Relaxed surfaces of Ti19N20 (I4/m)

Miller indices refer to the conventional cell with roughly a = 9.4 Å, c = 8.4 Å. A slab's termination, or an adsorbate's site, needn't be the most stable one. Unless it was free, the lattice is the bulk crystal's, which may come from another functional.

A (120) slab (100 N and 95 Ti atoms), relaxed in r2SCAN:
195
Lattice="8.4465 0 0 0 21.0989 0 0 0 23.2894" pbc="T T F"
N 4.223 10.55 7.269
N 4.223 18.99 7.334
N 2.104 0.006 7.369
N 6.342 0.006 7.369
N 0 2.139 7.377
N 4.223 2.115 7.365
N 2.107 4.24 7.367
N 6.339 4.24 7.367
N 0 6.339 7.393
N 4.223 6.34 7.404
N 2.115 8.438 7.407
N 6.332 8.438 7.407
N 0 10.519 7.399
N 2.114 12.644 7.395
N 6.333 12.644 7.395
N 0 14.616 7.435
N 4.223 14.76 7.385
N 2.218 16.874 7.436
N 6.229 16.874 7.436
N 0 19.131 7.419
Ti 0 0.048 7.535
Ti 4.223 0.006 7.507
Ti 2.111 2.13 7.534
Ti 6.336 2.13 7.534
Ti 0 4.229 7.459
Ti 4.223 4.211 7.54
Ti 2.043 14.8 7.528
Ti 6.404 14.8 7.528
Ti 4.223 16.874 7.501
Ti 2.034 18.94 7.508
Ti 6.413 18.94 7.508
Ti 2.118 6.341 7.553
Ti 6.329 6.341 7.553
Ti 0 8.482 7.571
Ti 4.223 8.477 7.583
Ti 2.21 10.536 7.577
Ti 6.236 10.536 7.577
Ti 0 12.58 7.554
Ti 4.223 12.628 7.564
N 0 4.229 9.42
N 0 0.007 9.523
Ti 2.124 0.001 9.518
Ti 6.323 0.001 9.518
N 2.105 2.111 9.534
Ti 4.223 2.12 9.548
N 6.342 2.111 9.534
N 4.223 4.204 9.537
N 2.112 6.336 9.545
N 6.335 6.336 9.545
N 0 8.435 9.545
N 4.223 8.388 9.547
N 2.087 10.55 9.534
N 6.359 10.55 9.534
N 0 12.648 9.501
Ti 2.178 12.615 9.533
Ti 6.269 12.615 9.533
N 4.223 12.719 9.523
N 2.109 14.765 9.516
Ti 4.223 14.839 9.526
N 6.338 14.765 9.516
Ti 0 14.853 9.498
Ti 2.027 16.883 9.482
N 4.223 16.897 9.52
Ti 6.42 16.883 9.482
Ti 0 18.914 9.504
N 2.111 18.987 9.505
Ti 4.223 18.962 9.461
N 6.336 18.987 9.505
N 4.223 21.091 9.513
Ti 0 2.168 9.599
Ti 2.078 4.218 9.574
Ti 6.369 4.218 9.574
Ti 0 6.299 9.591
Ti 4.223 6.277 9.57
Ti 2.171 8.479 9.557
Ti 6.276 8.479 9.557
Ti 0 10.524 9.577
N 0 16.877 9.62
N 2.111 0.002 11.628
N 6.336 0.002 11.628
N 0 2.039 11.638
N 4.223 2.106 11.639
Ti 2.045 2.158 11.643
Ti 6.401 2.158 11.643
N 2.148 4.22 11.645
Ti 4.223 4.22 11.645
N 6.299 4.22 11.645
Ti 2.045 6.282 11.646
Ti 6.401 6.282 11.646
Ti 0 8.511 11.618
Ti 4.223 8.492 11.613
Ti 2.179 10.567 11.627
Ti 6.268 10.567 11.627
Ti 0 12.621 11.552
Ti 4.223 12.615 11.583
N 0 14.769 11.645
Ti 2.106 14.769 11.645
N 4.223 14.769 11.645
Ti 6.341 14.769 11.645
N 2.113 16.872 11.632
N 6.333 16.872 11.632
N 0 18.967 11.632
N 4.223 18.988 11.576
N 4.223 6.333 11.65
N 0 6.4 11.652
N 2.111 8.438 11.662
N 6.336 8.438 11.662
N 0 10.571 11.658
N 4.223 10.551 11.713
N 2.113 12.666 11.658
N 6.333 12.666 11.658
Ti 0 16.917 11.737
Ti 4.223 16.924 11.707
Ti 2.179 18.972 11.662
Ti 6.268 18.972 11.662
Ti 0 21.028 11.672
Ti 4.223 21.046 11.676
N 0 0.005 13.744
N 4.223 0.051 13.742
Ti 0 2.14 13.699
N 2.112 2.104 13.745
N 6.335 2.104 13.745
Ti 4.223 2.162 13.72
Ti 2.078 4.222 13.715
Ti 6.369 4.222 13.715
Ti 0 6.272 13.691
Ti 4.223 6.32 13.742
N 0 12.662 13.669
Ti 0 19.014 13.713
Ti 2.171 21.059 13.732
Ti 6.276 21.059 13.732
N 4.223 4.236 13.752
N 2.105 6.328 13.755
N 6.342 6.328 13.755
N 0 8.433 13.767
Ti 2.124 8.438 13.772
N 4.223 8.447 13.776
Ti 6.323 8.438 13.772
Ti 0 10.624 13.785
N 2.111 10.552 13.785
Ti 4.223 10.576 13.828
N 6.336 10.552 13.785
N 4.223 12.641 13.77
Ti 2.027 12.655 13.807
Ti 6.42 12.655 13.807
Ti 0 14.686 13.791
Ti 4.223 14.699 13.763
N 2.109 14.774 13.773
N 6.338 14.774 13.773
N 4.223 16.82 13.767
N 0 16.891 13.788
Ti 2.178 16.924 13.757
Ti 6.269 16.924 13.757
N 2.087 18.988 13.755
N 6.359 18.988 13.755
N 0 4.211 13.87
Ti 2.118 2.099 15.736
Ti 6.329 2.099 15.736
Ti 4.223 4.229 15.75
Ti 4.223 16.911 15.726
Ti 0 16.958 15.736
Ti 2.21 19.002 15.712
Ti 6.236 19.002 15.712
Ti 0 21.057 15.718
Ti 4.223 21.062 15.706
Ti 0 4.211 15.83
Ti 2.111 6.31 15.755
Ti 6.336 6.31 15.755
Ti 0 8.391 15.754
Ti 4.223 8.433 15.782
Ti 2.034 10.598 15.782
Ti 6.413 10.598 15.782
Ti 4.223 12.665 15.788
Ti 2.043 14.739 15.761
Ti 6.404 14.739 15.761
N 2.115 0.001 15.882
N 6.332 0.001 15.882
N 0 2.101 15.897
N 4.223 2.099 15.885
N 2.107 4.199 15.923
N 6.339 4.199 15.923
N 0 6.3 15.913
N 4.223 6.325 15.925
N 2.104 8.433 15.92
N 6.342 8.433 15.92
N 0 10.408 15.87
N 2.218 12.665 15.853
N 6.229 12.665 15.853
N 4.223 14.779 15.905
N 0 14.923 15.854
N 2.114 16.894 15.894
N 6.333 16.894 15.894
N 0 19.02 15.89
N 4.223 10.548 15.956
N 4.223 18.989 16.02

A (001) slab (60 N and 57 Ti atoms), relaxed in r2SCAN with the first 39 atoms held:
117
Lattice="9.4357 0 0 0 9.4357 0 0 0 25.3272" pbc="T T F"
N 0 0 11.602
Ti 4.718 0 11.642
N 2.834 0.942 11.64
N 5.66 1.884 11.645
N 8.493 2.834 11.64
Ti 3.786 2.875 11.573
N 1.884 3.776 11.645
Ti 6.561 3.786 11.573
Ti 0 4.718 11.642
Ti 2.875 5.649 11.573
N 7.552 5.66 11.645
N 0.942 6.601 11.64
Ti 5.649 6.561 11.573
N 3.776 7.552 11.645
N 6.601 8.493 11.64
Ti 7.593 0.932 11.711
Ti 0.932 1.843 11.711
N 4.718 4.718 11.683
Ti 8.504 7.593 11.711
Ti 1.843 8.504 11.711
N 4.718 0 13.754
Ti 2.764 0.918 13.754
N 7.484 0.974 13.754
Ti 5.609 1.949 13.754
N 0.974 1.951 13.754
N 3.752 2.835 13.754
Ti 8.517 2.764 13.754
Ti 1.949 3.827 13.754
N 6.601 3.752 13.754
N 0 4.718 13.754
Ti 4.718 4.718 13.754
Ti 7.487 5.609 13.754
N 2.835 5.684 13.754
N 5.684 6.601 13.754
Ti 0.918 6.672 13.754
Ti 3.827 7.487 13.754
N 8.461 7.484 13.754
N 1.951 8.461 13.754
Ti 6.672 8.517 13.754
N 0 0 7.331
N 4.718 4.718 7.264
N 2.84 0.942 7.384
N 5.664 1.89 7.391
N 8.494 2.84 7.384
N 1.89 3.772 7.391
N 7.545 5.664 7.391
N 0.942 6.595 7.384
N 3.772 7.545 7.391
N 6.595 8.494 7.384
Ti 7.55 0.982 7.528
Ti 0.982 1.885 7.528
Ti 8.454 7.55 7.528
Ti 1.885 8.454 7.528
Ti 4.718 0 7.554
Ti 3.811 2.882 7.569
Ti 6.553 3.811 7.569
Ti 0 4.718 7.554
Ti 2.882 5.624 7.569
Ti 5.624 6.553 7.569
Ti 0 0 9.492
N 4.718 0 9.524
Ti 2.782 0.897 9.547
N 7.547 0.97 9.533
N 0.97 1.889 9.533
N 3.757 2.787 9.518
Ti 8.539 2.782 9.547
N 6.649 3.757 9.518
N 0 4.718 9.524
N 2.787 5.679 9.518
N 5.679 6.649 9.518
Ti 0.897 6.654 9.547
N 8.466 7.547 9.533
N 1.889 8.466 9.533
Ti 6.654 8.539 9.547
Ti 5.648 1.95 9.551
Ti 1.95 3.788 9.551
Ti 7.486 5.648 9.551
Ti 3.788 7.486 9.551
Ti 4.718 0 15.844
Ti 7.585 0.947 15.803
Ti 0.947 1.851 15.803
Ti 0 4.718 15.844
N 4.718 4.718 15.818
Ti 8.489 7.585 15.803
Ti 1.851 8.489 15.803
N 2.834 0.934 15.872
N 5.659 1.89 15.883
N 8.502 2.834 15.872
Ti 3.799 2.893 15.902
N 1.89 3.776 15.883
Ti 6.543 3.799 15.902
Ti 2.893 5.636 15.902
N 7.546 5.659 15.883
Ti 5.636 6.543 15.902
N 0.934 6.602 15.872
N 3.776 7.546 15.883
N 6.602 8.502 15.872
N 0 0 15.973
Ti 2.812 0.901 17.847
Ti 8.535 2.812 17.847
Ti 0.901 6.623 17.847
Ti 6.623 8.535 17.847
Ti 0 0 17.926
Ti 5.627 1.979 17.866
Ti 1.979 3.809 17.866
Ti 7.457 5.627 17.866
Ti 3.809 7.457 17.866
N 4.718 0 17.999
N 7.571 0.966 18.012
N 0.966 1.864 18.012
N 3.719 2.708 17.971
N 6.728 3.719 17.971
N 0 4.718 17.999
N 2.708 5.716 17.971
N 5.716 6.728 17.971
N 8.47 7.571 18.012
N 1.864 8.47 18.012

A (130) slab (80 N and 76 Ti atoms), relaxed in r2SCAN with the first 62 atoms held:
156
Lattice="8.4465 0 0 -4.2233 14.9192 0 0 0 26.3344" pbc="T T F"
N 2.109 4.774 10.927
N 6.337 4.774 10.927
Ti 0 4.704 10.973
Ti 4.223 4.729 10.986
N 0 2.663 11.226
N 4.223 2.676 11.158
Ti 2.181 2.683 11.275
Ti 6.266 2.683 11.275
N 2.109 0.593 11.527
N 6.337 0.593 11.527
Ti 0 0.639 11.597
Ti 4.223 0.653 11.572
Ti -2.112 13.427 11.826
N 0 13.427 11.826
Ti 2.112 13.427 11.826
N 4.223 13.427 11.826
N -2.114 11.342 12.124
Ti 0 11.283 12.079
N 2.114 11.342 12.124
Ti 4.223 11.297 12.054
Ti -2.043 9.252 12.377
Ti 2.043 9.252 12.377
N 4.223 9.273 12.426
N 0 9.259 12.493
Ti 0 7.206 12.665
N 2.114 7.161 12.725
Ti 4.223 7.231 12.679
N 6.333 7.161 12.725
Ti 2.181 5.027 13.017
Ti 6.266 5.027 13.017
N 0 5.076 12.996
N 4.223 5.143 13.01
Ti 0 2.984 13.318
N 2.071 2.984 13.318
N 6.375 2.984 13.318
N 4.223 0.825 13.625
N 0 0.892 13.639
Ti 2.181 0.941 13.619
Ti 6.266 0.941 13.619
N -2.109 13.726 13.911
N 2.109 13.726 13.911
Ti 0 13.656 13.956
Ti 4.223 13.681 13.97
N 4.223 11.628 14.142
N 0 11.614 14.209
Ti -2.181 11.634 14.258
Ti 2.181 11.634 14.258
N -2.109 9.545 14.511
N 2.109 9.545 14.511
Ti 0 9.59 14.581
Ti 4.223 9.604 14.556
Ti -2.112 7.46 14.81
N 0 7.46 14.81
Ti 2.112 7.46 14.81
N 4.223 7.46 14.81
Ti 0 5.329 15.038
Ti 4.223 5.315 15.063
N 2.109 5.375 15.108
N 6.337 5.375 15.108
N 0 3.305 15.41
Ti 2.181 3.285 15.361
Ti 6.266 3.285 15.361
Ti 0 14.543 7.399
N -1.934 14.696 7.372
N 1.934 14.696 7.373
N 0 12.677 7.626
N 4.223 12.628 7.686
Ti -2.237 12.759 7.777
Ti 2.237 12.758 7.777
N -2.11 10.671 7.939
N 2.11 10.671 7.938
N 0 8.593 8.093
Ti 4.223 10.622 8.117
Ti 0 10.66 8.126
N 4.223 8.588 8.217
Ti -2.028 8.634 8.403
Ti 2.028 8.634 8.403
N 2.107 6.545 8.523
N 6.339 6.545 8.523
Ti 0 6.614 8.696
Ti 4.223 6.609 8.684
N 0 4.494 8.81
N 4.223 4.478 8.803
Ti 2.09 4.51 8.963
Ti 6.356 4.51 8.963
N 2.112 2.44 9.095
N 6.334 2.44 9.095
Ti 2.069 0.383 9.163
Ti 6.378 0.382 9.163
Ti 4.223 2.455 9.171
N 4.223 0.332 9.35
Ti 0 2.423 9.252
N 0 0.365 9.456
N -2.122 13.127 9.718
N 2.122 13.127 9.718
Ti 4.223 13.252 9.708
Ti 0 13.179 9.762
N 4.223 11.01 10.02
N 0 11.064 10.037
Ti -2.058 10.962 10.065
Ti 2.058 10.962 10.065
N -2.126 8.929 10.337
N 2.126 8.929 10.337
Ti 4.223 8.913 10.379
N 0 6.801 10.64
N 4.223 6.844 10.635
Ti 2.06 6.902 10.652
Ti 6.386 6.902 10.652
N 4.223 3.292 15.515
Ti 4.223 1.211 15.63
N 2.114 1.199 15.71
N 6.333 1.199 15.71
Ti 0 1.252 15.651
Ti -2.165 14.006 15.97
N 0 14.045 15.995
Ti 2.165 14.005 15.97
N 4.223 14.087 15.996
N -2.092 11.958 16.297
Ti 0 11.986 16.264
N 2.092 11.958 16.297
N 4.223 9.796 16.594
Ti -2.167 9.894 16.556
N 0 9.875 16.622
Ti 2.167 9.894 16.556
Ti 0 7.607 17.043
Ti 4.223 7.622 17.043
N -2.11 7.753 16.968
N 2.11 7.753 16.968
Ti 2.119 5.565 17.096
Ti 6.327 5.565 17.096
N 0 5.61 17.228
N 4.223 5.599 17.238
Ti 0 3.566 17.375
Ti 4.223 3.56 17.466
N 2.115 3.556 17.559
N 6.332 3.556 17.559
Ti 2.108 1.48 17.66
Ti 6.339 1.48 17.66
N 0 1.489 17.825
N 4.223 1.49 17.834
Ti 4.223 14.284 17.944
Ti 0 14.285 17.954
N -2.114 14.357 18.104
N 2.114 14.357 18.104
Ti -2.182 12.276 18.218
Ti 2.182 12.276 18.218
N 0 12.311 18.418
Ti 0 10.267 18.522
Ti 4.223 10.278 18.481
N 4.223 12.341 18.543
N -2.121 10.253 18.694
N 2.121 10.253 18.694
Ti -2.121 8.353 18.879
Ti 2.121 8.353 18.879
N 0 8.265 19.032
N 4.223 8.271 19.034

A (130) slab (80 N and 76 Ti atoms), relaxed in r2SCAN with the first 61 atoms held:
156
Lattice="8.4465 0 0 -4.2233 14.9192 0 0 0 26.3636" pbc="T T F"
Ti 0 3.636 10.979
Ti 4.223 3.623 11.004
N 0 1.492 11.233
Ti 2.112 1.492 11.233
N 4.223 1.492 11.233
Ti 6.335 1.492 11.233
N -2.109 14.326 11.531
Ti 0 14.281 11.461
N 2.109 14.326 11.531
Ti 4.223 14.267 11.486
Ti -2.181 12.236 11.784
Ti 2.181 12.236 11.784
N 0 12.257 11.833
N 4.223 12.243 11.9
N -2.109 10.145 12.132
N 2.109 10.145 12.132
Ti 0 10.215 12.086
Ti 4.223 10.19 12.072
Ti -2.043 8.011 12.424
Ti 2.043 8.011 12.424
N 0 8.127 12.417
N 4.223 8.06 12.403
N 2.152 5.968 12.725
Ti 4.223 5.968 12.725
N 6.295 5.968 12.725
N 0 3.808 13.032
Ti 2.043 3.925 13.026
N 4.223 3.876 13.046
Ti 6.404 3.925 13.026
N 2.109 1.79 13.318
N 6.337 1.79 13.318
Ti 0 1.721 13.363
Ti 4.223 1.745 13.377
N 0 14.612 13.549
N 4.223 14.598 13.616
Ti -2.043 14.618 13.665
Ti 2.043 14.618 13.665
N -2.114 12.528 13.918
N 2.114 12.528 13.918
Ti 0 12.588 13.963
Ti 4.223 12.574 13.988
Ti -2.112 10.443 14.217
N 0 10.443 14.217
Ti 2.112 10.443 14.217
N 4.223 10.443 14.217
Ti 4.223 8.313 14.445
Ti 0 8.299 14.47
N -2.114 8.358 14.515
N 2.114 8.358 14.515
Ti 2.043 6.269 14.768
N 4.223 6.289 14.817
Ti 6.404 6.269 14.768
N 0 6.275 14.884
Ti 0 4.222 15.056
N 2.114 4.177 15.115
Ti 4.223 4.247 15.07
N 6.333 4.177 15.115
Ti 2.181 2.043 15.408
Ti 6.266 2.043 15.408
N 0 2.092 15.387
N 4.223 2.159 15.401
N -2.126 13.517 7.319
N 2.126 13.517 7.319
Ti 0 13.43 7.461
Ti 4.223 13.387 7.506
N 4.223 11.501 7.559
N 0 11.539 7.655
Ti -2.157 11.539 7.85
Ti 2.157 11.539 7.85
N -2.114 9.47 7.93
N 2.114 9.47 7.93
Ti 0 9.529 8.115
Ti 4.223 9.527 8.124
N 0 7.435 8.233
N 4.223 7.423 8.234
Ti -2.11 7.469 8.386
Ti 2.11 7.469 8.386
N 2.106 5.372 8.492
N 6.341 5.372 8.492
Ti 0 5.361 8.592
Ti 4.223 5.366 8.68
N 0 3.317 8.781
N 4.223 3.306 8.802
Ti 2.105 3.316 8.967
Ti 6.342 3.316 8.967
N 2.111 1.247 9.101
N 6.335 1.247 9.101
Ti 0 1.339 9.248
Ti 4.223 1.321 9.243
N 0 14.033 9.342
Ti -2.165 14.114 9.323
Ti 2.165 14.114 9.323
N 4.223 14.112 9.336
N -2.075 11.921 9.737
N 2.075 11.921 9.737
Ti 0 11.939 9.787
N 0 9.825 10.05
N 4.223 9.769 10.054
Ti -2.162 9.854 10.08
Ti 2.162 9.854 10.08
N -2.106 7.742 10.341
N 2.106 7.742 10.341
Ti 0 7.694 10.436
Ti 4.223 7.683 10.415
N 0 5.65 10.545
N 4.223 5.648 10.65
Ti 2.078 5.664 10.676
Ti 6.369 5.664 10.676
N 2.105 3.583 10.948
N 6.342 3.583 10.948
Ti 0 0.02 15.677
N 2.094 0.004 15.711
N 6.352 0.004 15.711
N 0 12.8 16.021
Ti -2.057 12.889 15.98
Ti 2.057 12.889 15.98
N 4.223 12.855 16.029
Ti 0 10.714 16.284
Ti 4.223 10.668 16.337
N -2.115 10.767 16.305
N 2.115 10.767 16.305
N 4.223 8.625 16.508
N 0 8.645 16.634
Ti -2.191 8.665 16.594
Ti 2.191 8.665 16.594
N 2.112 6.545 17.033
N 6.335 6.545 17.033
Ti 2.139 4.367 17.085
Ti 6.307 4.367 17.085
Ti 4.223 6.571 17.086
N 0 4.428 17.23
N 4.223 4.411 17.188
Ti 0 6.461 17.155
Ti 0 2.317 17.356
Ti 4.223 2.311 17.358
N 2.117 2.38 17.534
N 6.33 2.38 17.534
Ti 2.197 0.296 17.648
Ti 6.249 0.296 17.648
N 0 0.338 17.83
Ti 0 13.162 17.941
Ti 4.223 13.203 17.946
N 4.223 0.327 17.965
N -2.109 13.171 18.113
N 2.109 13.171 18.113
Ti -2.182 11.072 18.255
Ti 2.182 11.072 18.255
N 4.223 11.219 18.342
N 0 11.115 18.405
Ti 0 9.05 18.561
N -2.042 9.064 18.674
N 2.042 9.064 18.674
Ti 2.245 7.229 18.935
Ti 6.202 7.229 18.935
N 4.223 6.887 19.04
N 0 7.112 19.065

A (100) slab (60 N and 57 Ti atoms), relaxed in r2SCAN:
117
Lattice="8.4465 0 0 0 9.4357 0 0 0 29.8042" pbc="T T F"
N 2.107 0.78 7.414
N 6.34 0.78 7.414
Ti 0 0.72 7.611
Ti 4.223 0.729 7.589
N 0 8.336 8.212
N 4.223 8.397 8.31
Ti 2.046 8.436 8.476
Ti 6.401 8.436 8.476
N 0 1.883 9.127
N 4.223 1.818 9.157
N 2.11 6.542 9.239
N 6.336 6.542 9.239
Ti 2.044 1.688 9.258
Ti 6.403 1.688 9.258
Ti 0 6.677 9.428
Ti 4.223 6.657 9.411
N 0 4.755 10.209
N 4.223 4.76 10.196
N 2.113 9.409 10.183
N 6.333 9.409 10.183
Ti 2.099 4.842 10.299
Ti 6.348 4.842 10.299
Ti 4.223 9.402 10.253
Ti 4.223 2.785 10.931
Ti 0 2.786 10.954
N 2.111 2.855 11.052
N 6.335 2.855 11.052
N 0 7.487 11.18
N 4.223 7.511 11.171
Ti 2.076 7.611 11.184
Ti 6.37 7.611 11.184
Ti 2.039 0.951 12.024
Ti 6.408 0.951 12.024
N 0 1 12.117
N 4.223 0.996 12.062
N 2.113 5.659 12.084
N 6.334 5.659 12.084
Ti 0 5.605 12.202
Ti 4.223 5.604 12.204
N 4.223 3.731 12.924
Ti 0 8.536 12.942
Ti 4.223 8.55 12.949
N 0 3.751 12.994
Ti 2.182 3.763 13.021
Ti 6.265 3.763 13.021
N 2.111 8.509 13.053
N 6.335 8.509 13.053
Ti 4.223 1.977 13.946
N 2.11 1.88 13.954
N 6.337 1.88 13.954
Ti 0 1.981 13.982
Ti 2.163 6.536 13.986
Ti 6.283 6.536 13.986
N 0 6.62 13.963
N 4.223 6.685 13.957
N 0 0 14.902
Ti 2.109 0 14.902
N 4.223 0 14.902
Ti 6.338 0 14.902
Ti 0 4.718 14.902
N 2.068 4.718 14.902
N 6.379 4.718 14.902
N 0 2.816 15.841
N 4.223 2.751 15.847
Ti 2.163 2.9 15.818
Ti 6.283 2.9 15.818
Ti 0 7.454 15.822
Ti 4.223 7.459 15.858
N 2.11 7.555 15.85
N 6.337 7.555 15.85
N 2.111 0.927 16.751
N 6.335 0.927 16.751
N 0 5.685 16.81
Ti 2.182 5.673 16.783
Ti 6.265 5.673 16.783
Ti 0 0.9 16.862
Ti 4.223 0.886 16.855
N 4.223 5.705 16.881
Ti 0 3.831 17.602
Ti 4.223 3.832 17.6
N 2.113 3.777 17.72
N 6.334 3.777 17.72
N 0 8.435 17.688
N 4.223 8.439 17.743
Ti 2.039 8.485 17.78
Ti 6.408 8.485 17.78
Ti 2.076 1.824 18.62
Ti 6.37 1.824 18.62
N 0 1.949 18.625
N 4.223 1.925 18.633
N 2.111 6.581 18.752
N 6.335 6.581 18.752
Ti 0 6.65 18.85
Ti 4.223 6.651 18.873
Ti 2.099 4.593 19.505
Ti 6.348 4.593 19.505
N 2.113 0.027 19.621
Ti 4.223 0.034 19.552
N 6.333 0.027 19.621
N 0 4.681 19.595
N 4.223 4.676 19.609
Ti 0 2.759 20.376
Ti 4.223 2.779 20.393
Ti 2.044 7.748 20.546
Ti 6.403 7.748 20.546
N 2.11 2.894 20.565
N 6.336 2.894 20.565
N 4.223 7.617 20.647
N 0 7.553 20.677
Ti 2.046 0.999 21.328
Ti 6.401 0.999 21.328
N 4.223 1.038 21.494
N 0 1.1 21.593
Ti 0 8.716 22.193
Ti 4.223 8.707 22.215
N 2.107 8.656 22.39
N 6.34 8.656 22.39
